Relaxed crystal structures

Li2SiN2 (P-3m1), relaxed in r2SCAN:
{"group": "P-3m1", "cell": {"a": 2.868, "c": 5.525}, "sites": [["Si", "1a", 0, 0, 0], ["N", "2d", "1/3", "2/3", 0.1844], ["Li", "2d", "1/3", "2/3", 0.649]]}
